Relaxed structures from a DFT study of these cases:
- PCl3 adsorbed on bare Si0.5Ge0.5(100), with buckled dimers (p(2×2))
- the reaction PCl3 → PCl2* + Cl* on bare Si0.5Ge0.5(100), with buckled dimers (p(2×2))

They can include metastable forms and reference structures, such as a clean host or a free molecule. Learned potentials proposed many of the starting structures, and made any amorphous part.

A slab (Cl3Ge28H16PSi28), relaxed in r2SCAN+rVV10 with the first 32 atoms held:
76
Lattice="11.0667 0 0 0 11.0667 0 0 0 27.5" pbc="T T F"
H 3.598 0.842 6.015
H 9.121 0.841 6.006
H 4.704 1.916 6.021
H 10.257 1.954 6.036
H 0.807 3.582 6.037
H 6.372 3.599 6.017
H 1.93 4.685 6.029
H 7.483 4.721 6.046
H 9.133 6.326 6.044
H 3.584 6.371 6
H 4.724 7.488 6.036
H 10.237 7.505 6.044
H 0.831 9.102 6.049
H 6.342 9.119 6.042
H 1.928 10.234 6.017
H 7.467 10.225 6.018
Ge 2.767 0 6.959
Ge 8.3 0 6.959
Si 0 2.767 6.959
Ge 5.533 2.767 6.959
Ge 2.767 5.533 6.959
Si 8.3 5.533 6.959
Si 0 8.3 6.959
Si 5.533 8.3 6.959
Si 1.383 1.383 8.343
Ge 6.917 1.383 8.343
Si 4.15 4.15 8.343
Ge 9.683 4.15 8.343
Si 1.383 6.917 8.343
Si 6.917 6.917 8.343
Ge 4.15 9.683 8.343
Ge 9.683 9.683 8.343
Si 2.712 2.827 9.672
Si 0.044 5.526 9.703
Ge 5.544 5.518 9.725
Ge 2.777 8.253 9.741
Si 8.242 8.321 9.687
Si 5.539 11.052 9.713
Ge 0.007 0.033 9.763
Ge 8.343 2.726 9.786
Ge 4.09 1.387 10.972
Ge 9.634 6.904 10.977
Si 1.415 9.673 11.041
Si 6.94 4.135 11.066
Si 1.365 4.159 11.138
Si 9.731 1.393 11.229
Ge 4.19 6.904 11.237
Ge 6.884 9.677 11.176
Ge 5.507 2.759 12.386
Si 8.261 5.547 12.365
Ge 11.053 8.316 12.376
Si 2.756 11.046 12.356
Ge 8.327 0.005 12.624
Si 0.036 2.792 12.56
Ge 2.743 5.502 12.644
Si 5.543 8.302 12.666
Si 1.498 1.383 13.813
Ge 9.608 4.209 13.871
Si 7.062 6.903 13.884
Si 9.651 9.552 13.935
Si 4.048 9.736 13.86
Ge 6.969 1.534 14.007
Ge 4.128 3.979 14.005
Ge 1.442 7.088 14.018
Si 4.848 0.708 14.63
Si 0.625 10.439 14.569
Si 10.379 6.317 14.656
Si 6.198 4.916 14.868
Ge 3.121 2.21 15.5
Ge 8.701 7.892 15.461
Ge 2.331 8.939 15.458
Ge 7.957 3.255 15.554
P 5.67 5.488 17.014
Cl 4.3 6.974 17.134
Cl 4.852 3.961 18.046
Cl 7.19 6.102 18.197

A slab (Cl3Ge28H16PSi28), relaxed in r2SCAN+rVV10 with the first 32 atoms held:
76
Lattice="11.0667 0 0 0 11.0667 0 0 0 27.5" pbc="T T F"
H 3.598 0.842 6.015
H 9.121 0.841 6.006
H 4.704 1.916 6.021
H 10.257 1.954 6.036
H 0.807 3.582 6.037
H 6.372 3.599 6.017
H 1.93 4.685 6.029
H 7.483 4.721 6.046
H 9.133 6.326 6.044
H 3.584 6.371 6
H 4.724 7.488 6.036
H 10.237 7.505 6.044
H 0.831 9.102 6.049
H 6.342 9.119 6.042
H 1.928 10.234 6.017
H 7.467 10.225 6.018
Ge 2.767 0 6.959
Ge 8.3 0 6.959
Si 0 2.767 6.959
Ge 5.533 2.767 6.959
Ge 2.767 5.533 6.959
Si 8.3 5.533 6.959
Si 0 8.3 6.959
Si 5.533 8.3 6.959
Si 1.383 1.383 8.343
Ge 6.917 1.383 8.343
Si 4.15 4.15 8.343
Ge 9.683 4.15 8.343
Si 1.383 6.917 8.343
Si 6.917 6.917 8.343
Ge 4.15 9.683 8.343
Ge 9.683 9.683 8.343
Si 2.712 2.823 9.677
Si 0.051 5.513 9.699
Ge 5.549 5.519 9.724
Ge 2.77 8.257 9.741
Si 8.243 8.323 9.686
Si 5.527 11.062 9.72
Ge 0.006 0.026 9.767
Ge 8.348 2.73 9.78
Ge 4.074 1.386 10.999
Ge 9.62 6.87 10.958
Si 6.928 4.114 11.063
Si 1.371 4.155 11.146
Si 1.404 9.662 11.063
Si 9.741 1.404 11.219
Ge 4.189 6.912 11.221
Ge 6.893 9.695 11.168
Ge 5.49 2.775 12.404
Si 8.253 5.53 12.355
Ge 11.022 8.266 12.362
Si 2.733 11.033 12.401
Ge 8.305 0.066 12.613
Si 0.053 2.773 12.575
Ge 2.78 5.483 12.632
Si 5.53 8.338 12.636
Si 6.938 6.83 13.814
Si 1.531 1.419 13.891
Ge 9.597 4.173 13.866
Si 9.751 9.682 13.853
Si 4.074 9.763 13.877
Ge 6.983 1.591 14.033
Ge 4.2 4.044 14.025
Ge 1.529 7.118 13.989
Si 4.869 0.75 14.632
Si 10.558 6.176 14.631
Si 0.731 10.45 14.659
Ge 8.797 7.813 15
Si 6.104 5.048 15.112
Ge 3.186 2.286 15.52
Ge 2.434 8.887 15.529
Ge 7.911 3.337 15.59
Cl 6.878 9.75 16.852
Cl 5.546 5.863 16.966
P 8.353 8.345 17.269
Cl 10.011 9.558 17.583

A slab (Cl3Ge28H16PSi28), relaxed in r2SCAN+rVV10 with the first 32 atoms held:
76
Lattice="11.0667 0 0 0 11.0667 0 0 0 27.5" pbc="T T F"
H 3.598 0.842 6.015
H 9.121 0.841 6.006
H 4.704 1.916 6.021
H 10.257 1.954 6.036
H 0.807 3.582 6.037
H 6.372 3.599 6.017
H 1.93 4.685 6.029
H 7.483 4.721 6.046
H 9.133 6.326 6.044
H 3.584 6.371 6
H 4.724 7.488 6.036
H 10.237 7.505 6.044
H 0.831 9.102 6.049
H 6.342 9.119 6.042
H 1.928 10.234 6.017
H 7.467 10.225 6.018
Ge 2.767 0 6.959
Ge 8.3 0 6.959
Si 0 2.767 6.959
Ge 5.533 2.767 6.959
Ge 2.767 5.533 6.959
Si 8.3 5.533 6.959
Si 0 8.3 6.959
Si 5.533 8.3 6.959
Si 1.383 1.383 8.343
Ge 6.917 1.383 8.343
Si 4.15 4.15 8.343
Ge 9.683 4.15 8.343
Si 1.383 6.917 8.343
Si 6.917 6.917 8.343
Ge 4.15 9.683 8.343
Ge 9.683 9.683 8.343
Si 2.71 2.829 9.671
Si 0.041 5.523 9.699
Ge 5.545 5.516 9.726
Ge 2.771 8.255 9.739
Si 8.244 8.323 9.687
Si 5.542 11.061 9.715
Ge 0.006 0.033 9.763
Ge 8.347 2.719 9.79
Ge 4.093 1.4 10.974
Ge 9.641 6.905 10.973
Si 1.408 9.671 11.044
Si 6.949 4.135 11.066
Si 1.352 4.151 11.135
Si 9.733 1.385 11.239
Ge 4.187 6.906 11.227
Ge 6.893 9.689 11.175
Si 2.757 11.055 12.338
Ge 5.52 2.771 12.411
Si 8.272 5.542 12.363
Ge 11.031 8.32 12.376
Si 0.043 2.774 12.575
Ge 2.722 5.508 12.619
Si 5.543 8.312 12.64
Ge 8.347 11.056 12.651
Si 1.507 1.34 13.805
Si 4.054 9.745 13.835
Ge 9.612 4.201 13.878
Si 7.037 6.909 13.867
Ge 6.985 1.525 14.03
Ge 4.076 4.022 14.042
Ge 1.431 7.093 14
Si 9.674 9.516 13.952
Si 4.859 0.704 14.63
Si 6.201 4.87 14.656
Si 10.378 6.312 14.658
Si 0.595 10.469 14.759
Ge 3.121 2.198 15.487
Ge 7.896 3.322 15.536
Ge 8.679 7.855 15.485
Ge 2.391 8.892 15.465
Cl 0.027 0.185 16.995
P 2.013 11.053 17.893
Cl 1.853 1.563 19.207
Cl 1.621 9.51 19.186

A slab (Cl3Ge28H16PSi28), relaxed in r2SCAN+rVV10 with the first 32 atoms held:
76
Lattice="11.0667 0 0 0 11.0667 0 0 0 27.5" pbc="T T F"
H 3.598 0.842 6.015
H 9.121 0.841 6.006
H 4.704 1.916 6.021
H 10.257 1.954 6.036
H 0.807 3.582 6.037
H 6.372 3.599 6.017
H 1.93 4.685 6.029
H 7.483 4.721 6.046
H 9.133 6.326 6.044
H 3.584 6.371 6
H 4.724 7.488 6.036
H 10.237 7.505 6.044
H 0.831 9.102 6.049
H 6.342 9.119 6.042
H 1.928 10.234 6.017
H 7.467 10.225 6.018
Ge 2.767 0 6.959
Ge 8.3 0 6.959
Si 0 2.767 6.959
Ge 5.533 2.767 6.959
Ge 2.767 5.533 6.959
Si 8.3 5.533 6.959
Si 0 8.3 6.959
Si 5.533 8.3 6.959
Si 1.383 1.383 8.343
Ge 6.917 1.383 8.343
Si 4.15 4.15 8.343
Ge 9.683 4.15 8.343
Si 1.383 6.917 8.343
Si 6.917 6.917 8.343
Ge 4.15 9.683 8.343
Ge 9.683 9.683 8.343
Si 2.712 2.825 9.672
Si 0.029 5.526 9.704
Ge 5.543 5.514 9.727
Ge 2.768 8.267 9.734
Si 8.244 8.32 9.692
Si 5.549 11.05 9.713
Ge 0.011 0.033 9.766
Ge 8.346 2.721 9.787
Ge 4.075 1.36 10.964
Ge 9.624 6.899 10.994
Si 6.942 4.125 11.07
Si 1.354 4.153 11.129
Si 1.393 9.654 11.058
Si 9.735 1.39 11.231
Ge 4.191 6.924 11.209
Ge 6.907 9.695 11.184
Ge 5.51 2.721 12.375
Si 8.25 5.524 12.398
Ge 11.009 8.32 12.393
Si 2.745 11.04 12.358
Si 0.029 2.796 12.569
Ge 2.69 5.567 12.586
Si 5.55 8.312 12.639
Ge 8.389 11.046 12.66
Si 1.399 1.274 13.787
Si 4.049 9.716 13.849
Ge 4.184 4.158 13.902
Ge 9.634 4.228 13.899
Si 7.064 6.965 13.906
Ge 7.062 1.565 14.01
Ge 1.455 7.145 14.018
Si 9.753 9.559 13.981
Si 5.018 0.592 14.613
Si 6.277 4.926 14.7
Si 10.402 6.351 14.65
Ge 3.247 2.205 15.022
Si 0.537 10.559 15.063
Ge 8.721 7.904 15.489
Ge 2.398 8.906 15.54
Ge 7.946 3.328 15.577
Cl 11.019 0.299 16.913
Cl 1.386 4.178 16.871
P 2.788 2.702 17.295
Cl 4.492 3.832 17.662

A slab (Cl3Ge28H16PSi28), relaxed in r2SCAN+rVV10 with the first 32 atoms held:
76
Lattice="11.0667 0 0 0 11.0667 0 0 0 27.5" pbc="T T F"
H 3.598 0.842 6.015
H 9.121 0.841 6.006
H 4.704 1.916 6.021
H 10.257 1.954 6.036
H 0.807 3.582 6.037
H 6.372 3.599 6.017
H 1.93 4.685 6.029
H 7.483 4.721 6.046
H 9.133 6.326 6.044
H 3.584 6.371 6
H 4.724 7.488 6.036
H 10.237 7.505 6.044
H 0.831 9.102 6.049
H 6.342 9.119 6.042
H 1.928 10.234 6.017
H 7.467 10.225 6.018
Ge 2.767 0 6.959
Ge 8.3 0 6.959
Si 0 2.767 6.959
Ge 5.533 2.767 6.959
Ge 2.767 5.533 6.959
Si 8.3 5.533 6.959
Si 0 8.3 6.959
Si 5.533 8.3 6.959
Si 1.383 1.383 8.343
Ge 6.917 1.383 8.343
Si 4.15 4.15 8.343
Ge 9.683 4.15 8.343
Si 1.383 6.917 8.343
Si 6.917 6.917 8.343
Ge 4.15 9.683 8.343
Ge 9.683 9.683 8.343
Si 2.705 2.829 9.671
Si 0.042 5.525 9.705
Ge 5.543 5.517 9.724
Ge 2.77 8.256 9.741
Si 8.248 8.316 9.685
Si 5.541 11.06 9.716
Ge 0.008 0.04 9.76
Ge 8.349 2.72 9.789
Ge 4.1 1.415 10.972
Ge 9.658 6.924 10.986
Si 1.425 9.699 11.041
Si 1.346 4.141 11.145
Si 6.965 4.154 11.06
Si 9.736 1.385 11.24
Ge 4.169 6.886 11.229
Ge 6.89 9.671 11.165
Si 2.779 0 12.353
Ge 5.54 2.783 12.39
Si 8.297 5.542 12.366
Ge 0.017 8.337 12.378
Si 0.04 2.766 12.6
Ge 2.714 5.48 12.643
Si 5.545 8.279 12.625
Ge 8.361 11.029 12.625
Si 1.494 1.327 13.849
Si 4.042 9.683 13.823
Ge 9.563 4.169 13.894
Si 7.023 6.869 13.86
Ge 6.968 1.478 13.971
Ge 4.069 3.974 14.046
Ge 1.385 7.079 13.981
Si 9.653 9.501 13.972
Si 4.872 0.623 14.61
Si 6.195 4.817 14.636
Si 0.656 10.349 14.596
Si 10.379 6.224 14.879
Ge 3.173 2.129 15.498
Ge 7.852 3.235 15.513
Ge 8.615 7.867 15.498
Ge 2.39 8.852 15.464
P 10.926 5.666 17.026
Cl 1.26 4.209 17.136
Cl 0.635 7.201 18.083
Cl 9.419 5.001 18.199

A slab (Cl3Ge28H16PSi28), relaxed in r2SCAN+rVV10 with the first 32 atoms held:
76
Lattice="11.0667 0 0 0 11.0667 0 0 0 27.5" pbc="T T F"
H 3.598 0.842 6.015
H 9.121 0.841 6.006
H 4.704 1.916 6.021
H 10.257 1.954 6.036
H 0.807 3.582 6.037
H 6.372 3.599 6.017
H 1.93 4.685 6.029
H 7.483 4.721 6.046
H 9.133 6.326 6.044
H 3.584 6.371 6
H 4.724 7.488 6.036
H 10.237 7.505 6.044
H 0.831 9.102 6.049
H 6.342 9.119 6.042
H 1.928 10.234 6.017
H 7.467 10.225 6.018
Ge 2.767 0 6.959
Ge 8.3 0 6.959
Si 0 2.767 6.959
Ge 5.533 2.767 6.959
Ge 2.767 5.533 6.959
Si 8.3 5.533 6.959
Si 0 8.3 6.959
Si 5.533 8.3 6.959
Si 1.383 1.383 8.343
Ge 6.917 1.383 8.343
Si 4.15 4.15 8.343
Ge 9.683 4.15 8.343
Si 1.383 6.917 8.343
Si 6.917 6.917 8.343
Ge 4.15 9.683 8.343
Ge 9.683 9.683 8.343
Si 5.533 -0.001 9.722
Si 2.707 2.825 9.678
Si 0.049 5.515 9.702
Ge 5.548 5.517 9.726
Ge 2.765 8.261 9.739
Si 8.247 8.311 9.683
Ge 0.007 0.043 9.758
Ge 8.346 2.727 9.785
Ge 4.096 1.416 10.999
Ge 9.656 6.909 10.97
Si 1.423 9.706 11.042
Si 6.967 4.152 11.069
Si 9.74 1.399 11.229
Si 1.35 4.136 11.154
Ge 4.16 6.882 11.219
Ge 6.887 9.669 11.161
Ge 0.022 8.31 12.338
Ge 5.549 2.788 12.413
Si 8.337 5.512 12.371
Si 2.777 11.052 12.386
Ge 8.331 0.004 12.6
Si 0.034 2.764 12.613
Ge 2.714 5.491 12.644
Si 5.515 8.294 12.615
Si 6.941 6.803 13.798
Si 1.511 1.352 13.877
Ge 9.587 4.161 13.943
Si 9.742 9.615 13.876
Si 4.029 9.667 13.872
Ge 6.952 1.477 14.002
Ge 1.349 7.066 13.957
Ge 4.058 3.981 14.063
Si 4.854 0.621 14.627
Si 0.742 10.365 14.634
Si 6.195 4.754 14.682
Ge 8.806 7.722 15.028
Si 10.573 6.037 15.092
Ge 3.174 2.151 15.533
Ge 2.381 8.777 15.498
Ge 7.885 3.208 15.567
Cl 8.196 8.34 17.04
Cl 1.636 4.65 17.119
P 0.109 6.061 17.3
Cl 9.658 4.94 18.145

A slab (Cl3Ge28H16PSi28), relaxed in r2SCAN+rVV10 with the first 32 atoms held:
76
Lattice="11.0667 0 0 0 11.0667 0 0 0 27.5" pbc="T T F"
H 3.598 0.842 6.015
H 9.121 0.841 6.005
H 4.704 1.916 6.021
H 10.257 1.954 6.036
H 0.807 3.582 6.037
H 6.372 3.599 6.017
H 1.93 4.685 6.029
H 7.483 4.721 6.046
H 9.133 6.326 6.044
H 3.584 6.371 6
H 4.724 7.489 6.036
H 10.237 7.505 6.044
H 0.831 9.102 6.049
H 6.342 9.119 6.042
H 1.928 10.234 6.017
H 7.467 10.225 6.018
Ge 2.767 0 6.959
Ge 8.3 0 6.959
Si 0 2.767 6.959
Ge 5.533 2.767 6.959
Ge 2.767 5.533 6.959
Si 8.3 5.533 6.959
Si 0 8.3 6.959
Si 5.533 8.3 6.959
Si 1.383 1.383 8.343
Ge 6.917 1.383 8.343
Si 4.15 4.15 8.343
Ge 9.683 4.15 8.343
Si 1.383 6.917 8.343
Si 6.917 6.917 8.343
Ge 4.15 9.683 8.343
Ge 9.683 9.683 8.343
Si 2.705 2.829 9.671
Si 0.042 5.525 9.706
Ge 5.543 5.516 9.723
Ge 2.77 8.256 9.741
Si 8.248 8.316 9.684
Si 5.54 11.06 9.716
Ge 0.009 0.04 9.76
Ge 8.349 2.72 9.789
Ge 4.099 1.414 10.971
Ge 9.656 6.923 10.986
Si 1.424 9.697 11.041
Si 1.346 4.141 11.145
Si 6.964 4.153 11.06
Si 9.737 1.384 11.24
Ge 4.17 6.886 11.229
Ge 6.891 9.671 11.165
Si 2.778 -0.001 12.353
Ge 5.538 2.782 12.388
Si 8.296 5.54 12.368
Ge 0.016 8.335 12.378
Si 0.04 2.766 12.6
Ge 2.715 5.48 12.642
Si 5.545 8.279 12.625
Ge 8.361 11.029 12.625
Si 1.495 1.328 13.849
Si 4.042 9.682 13.823
Ge 9.563 4.168 13.895
Si 7.025 6.871 13.863
Ge 6.967 1.48 13.969
Ge 4.072 3.976 14.045
Ge 1.386 7.079 13.98
Si 9.655 9.502 13.973
Si 4.873 0.623 14.608
Si 6.196 4.821 14.64
Si 0.658 10.351 14.595
Si 10.381 6.222 14.879
Ge 3.176 2.13 15.497
Ge 7.851 3.235 15.513
Ge 8.62 7.866 15.5
Ge 2.39 8.852 15.464
P 10.927 5.665 17.026
Cl 1.26 4.206 17.137
Cl 0.641 7.198 18.081
Cl 9.42 5.003 18.2
